Relaxed structures: Pm-3m HoRh(110) on 4H SiC(10-10)

6 cells of HoRh(110) on 3 of SiC(10-10), with [1-10] along [1-210]; the film is strained by −0.6% and −3.4% in the plane and +2.3% along its normal. The learned potential PET-MAD placed the film on the substrate, for up to three pairs of terminations. DFT then relaxed up to 6 Å on each side of the interface, with the rest of the substrate held and the rest of the film rigid, and the same atoms of each slab alone.

The interface (84 C, 30 Ho, 30 Rh and 84 Si atoms), relaxed in r2SCAN+rVV10:
228
Lattice="9.2219 0 0 0 10.0628 0 0 0 43.2" pbc="T T F"
C 1.535 0.694 6.878
C 4.609 0.694 6.878
C 7.683 0.694 6.878
Si 1.536 2.399 6.94
Si 4.61 2.399 6.94
Si 7.684 2.399 6.94
C 3.072 3.258 7.497
C 6.146 3.258 7.497
C 9.22 3.258 7.497
Si 3.072 9.985 7.487
Si 6.146 9.985 7.487
Si 9.22 9.985 7.487
C 3.071 8.194 7.724
C 6.146 8.194 7.724
C 9.22 8.194 7.724
Si 3.072 5.066 7.793
Si 6.146 5.066 7.793
Si 9.22 5.066 7.793
C 1.536 5.689 8.531
C 4.61 5.689 8.531
C 7.684 5.689 8.531
Si 1.535 7.62 8.459
Si 4.609 7.62 8.459
Si 7.683 7.62 8.459
C 3.073 0.627 9.405
C 6.147 0.627 9.405
C 9.221 0.627 9.405
Si 0 2.467 9.44
Si 3.074 2.467 9.44
Si 6.148 2.467 9.44
Si 1.536 0.002 10.276
Si 4.61 0.002 10.276
Si 7.684 0.002 10.276
C 1.536 3.169 10.263
C 4.61 3.169 10.263
C 7.684 3.169 10.263
Si 1.537 5.047 10.336
Si 4.611 5.047 10.336
Si 7.685 5.047 10.336
C 1.536 8.179 10.312
C 4.61 8.179 10.312
C 7.684 8.179 10.312
C -0.001 5.664 11.18
C 3.073 5.664 11.18
C 6.147 5.664 11.18
Si 0 7.579 11.174
Si 3.074 7.579 11.174
Si 6.148 7.579 11.174
C 1.537 0.625 12.069
C 4.611 0.625 12.069
C 7.685 0.625 12.069
Si 1.537 2.516 12.069
Si 4.611 2.516 12.069
Si 7.685 2.516 12.069
Si 0 0.001 12.957
Si 3.074 0.001 12.957
Si 6.148 0.001 12.957
C 0 3.147 12.957
C 3.074 3.147 12.957
C 6.148 3.147 12.957
Si 0 5.033 12.957
Si 3.074 5.033 12.957
Si 6.148 5.033 12.957
C 0 8.178 12.957
C 3.074 8.178 12.957
C 6.148 8.178 12.957
C 1.537 5.656 13.844
C 4.611 5.656 13.844
C 7.685 5.656 13.844
Si 1.537 7.548 13.844
Si 4.611 7.548 13.844
Si 7.685 7.548 13.844
C 0 0.625 14.732
C 3.074 0.625 14.732
C 6.148 0.625 14.732
Si 0 2.516 14.732
Si 3.074 2.516 14.732
Si 6.148 2.516 14.732
Si 1.537 0.001 15.619
Si 4.611 0.001 15.619
Si 7.685 0.001 15.619
C 1.537 3.147 15.619
C 4.611 3.147 15.619
C 7.685 3.147 15.619
Si 1.537 5.033 15.619
Si 4.611 5.033 15.619
Si 7.685 5.033 15.619
C 1.537 8.178 15.619
C 4.611 8.178 15.619
C 7.685 8.178 15.619
C 0 5.656 16.506
C 3.074 5.656 16.506
C 6.148 5.656 16.506
Si 0 7.548 16.506
Si 3.074 7.548 16.506
Si 6.148 7.548 16.506
C 1.537 0.625 17.394
C 4.611 0.625 17.394
C 7.685 0.625 17.394
Si 1.537 2.516 17.394
Si 4.611 2.516 17.394
Si 7.685 2.516 17.394
Si 0 0.001 18.281
Si 3.074 0.001 18.281
Si 6.148 0.001 18.281
C 0 3.147 18.281
C 3.074 3.147 18.281
C 6.148 3.147 18.281
Si 0 5.033 18.281
Si 3.074 5.033 18.281
Si 6.148 5.033 18.281
C 0 8.178 18.281
C 3.074 8.178 18.281
C 6.148 8.178 18.281
C 1.537 5.656 19.169
C 4.611 5.656 19.169
C 7.685 5.656 19.169
Si 1.537 7.548 19.169
Si 4.611 7.548 19.169
Si 7.685 7.548 19.169
C 0 0.622 20.082
C 3.067 0.622 20.057
C 6.155 0.621 20.057
Si 0 2.514 20.054
Si 3.08 2.516 20.052
Si 6.142 2.516 20.052
C 1.542 3.143 20.927
C 4.611 3.149 20.93
C 7.679 3.143 20.927
Si 1.536 5.029 20.936
Si 4.611 5.037 20.947
Si 7.685 5.029 20.936
C 1.549 8.18 20.939
C 7.673 8.18 20.939
Si 4.611 10.056 20.916
C 4.611 8.177 20.984
Si 1.541 10.06 20.977
Si 7.681 10.059 20.977
C 0 5.646 21.801
C 3.067 5.675 21.83
C 6.155 5.675 21.83
Si 0 7.534 21.768
Si 3.059 7.559 21.875
Si 6.163 7.559 21.875
C 4.611 0.62 22.656
Si 1.524 2.497 22.696
Si 4.611 2.508 22.715
Si 7.698 2.497 22.696
C 1.55 0.613 22.786
C 7.672 0.614 22.786
C 0 8.171 23.49
C 0 3.085 23.594
C 3.086 3.132 23.561
C 6.136 3.132 23.561
Si 0 4.933 23.556
Si 3.078 4.971 23.576
Si 6.144 4.971 23.576
Si 3.153 0.048 23.651
Si 6.069 0.048 23.651
C 3.04 8.18 23.729
C 6.182 8.18 23.729
Si 0 0.018 23.774
C 1.499 5.547 24.472
C 7.723 5.547 24.473
C 4.611 5.59 24.494
Si 1.382 7.437 24.468
Si 7.84 7.437 24.468
Si 4.611 7.52 24.614
Rh 4.61 3.559 25.487
Ho 1.754 2.677 25.581
Ho 7.466 2.676 25.582
Rh 4.61 0.839 25.821
Rh -0.001 0.628 26.203
Rh -0.001 4.845 26.317
Ho 2.37 9.36 26.396
Ho 6.85 9.359 26.396
Ho 2.782 5.804 26.453
Ho 6.439 5.804 26.453
Rh 0 7.74 26.557
Rh 4.61 7.875 26.926
Ho 4.609 2.862 28.086
Ho 9.221 2.76 28.559
Rh 2.269 1.148 28.699
Rh 6.95 1.148 28.699
Ho 9.221 6.107 28.732
Rh 2.289 4.411 28.816
Rh 6.931 4.41 28.815
Ho 9.221 9.462 28.793
Ho 4.61 9.705 28.84
Rh 2.325 7.81 28.866
Rh 6.895 7.81 28.866
Ho 4.61 6.119 29.035
Rh 4.61 1.105 31.18
Rh 9.221 1.105 31.18
Ho 2.304 2.782 31.18
Ho 6.915 2.782 31.18
Rh 4.61 4.459 31.18
Rh 9.221 4.459 31.18
Ho 2.304 6.136 31.18
Ho 6.915 6.136 31.18
Rh 4.61 7.813 31.18
Rh 9.221 7.813 31.18
Ho 2.304 9.491 31.18
Ho 6.915 9.491 31.18
Ho 0 2.782 33.642
Ho 4.611 2.782 33.642
Ho 0 6.136 33.642
Ho 4.611 6.136 33.642
Ho 0 9.491 33.642
Ho 4.611 9.491 33.642
Rh 2.304 1.105 33.724
Rh 6.915 1.105 33.724
Rh 2.304 4.459 33.724
Rh 6.915 4.459 33.724
Rh 2.304 7.814 33.724
Rh 6.915 7.814 33.724
Rh 4.61 1.106 35.896
Rh 9.221 1.106 35.896
Rh 4.61 4.46 35.896
Rh 9.221 4.46 35.896
Rh 4.61 7.814 35.896
Rh 9.221 7.814 35.896
Ho 2.307 2.784 36.214
Ho 6.918 2.784 36.214
Ho 2.307 6.138 36.214
Ho 6.918 6.138 36.214
Ho 2.307 9.493 36.214
Ho 6.918 9.493 36.214

The strained slab of Pm-3m HoRh(110) alone (30 Ho and 30 Rh atoms), relaxed in r2SCAN+rVV10:
60
Lattice="9.2219 0 0 0 10.0628 0 0 0 24" pbc="T T F"
Ho 2.303 2.76 7.041
Ho 6.914 2.76 7.041
Ho 2.303 6.114 7.041
Ho 6.914 6.114 7.041
Ho 2.303 9.468 7.041
Ho 6.914 9.468 7.041
Rh 4.608 1.082 7.374
Rh 9.219 1.082 7.374
Rh 4.608 4.437 7.374
Rh 9.219 4.437 7.374
Rh 4.608 7.791 7.374
Rh 9.219 7.791 7.374
Rh 2.303 1.082 9.541
Rh 6.913 1.082 9.541
Rh 2.303 4.436 9.541
Rh 6.913 4.436 9.541
Rh 2.303 7.791 9.541
Rh 6.913 7.791 9.541
Ho 4.608 2.759 9.564
Ho 9.219 2.759 9.564
Ho 4.608 6.114 9.564
Ho 9.219 6.114 9.564
Ho 4.608 9.468 9.564
Ho 9.219 9.468 9.564
Rh 4.608 1.083 11.998
Rh 9.219 1.083 11.998
Ho 2.302 2.76 11.998
Ho 6.913 2.76 11.998
Rh 4.608 4.437 11.998
Rh 9.219 4.437 11.998
Ho 2.302 6.114 11.998
Ho 6.913 6.114 11.998
Rh 4.608 7.791 11.998
Rh 9.219 7.791 11.998
Ho 2.302 9.468 11.998
Ho 6.913 9.468 11.998
Rh 2.302 1.083 14.542
Rh 6.913 1.083 14.542
Ho 4.608 2.76 14.459
Ho 9.219 2.76 14.459
Rh 2.302 4.437 14.542
Rh 6.913 4.437 14.542
Ho 4.608 6.114 14.459
Ho 9.219 6.114 14.459
Rh 2.302 7.791 14.542
Rh 6.913 7.791 14.542
Ho 4.608 9.468 14.459
Ho 9.219 9.468 14.459
Rh 4.607 1.083 16.714
Rh 9.218 1.083 16.714
Rh 4.607 4.437 16.714
Rh 9.218 4.437 16.714
Rh 4.607 7.792 16.714
Rh 9.218 7.792 16.714
Ho 2.305 2.762 17.032
Ho 6.916 2.762 17.032
Ho 2.305 6.116 17.032
Ho 6.916 6.116 17.032
Ho 2.305 9.47 17.032
Ho 6.916 9.47 17.032
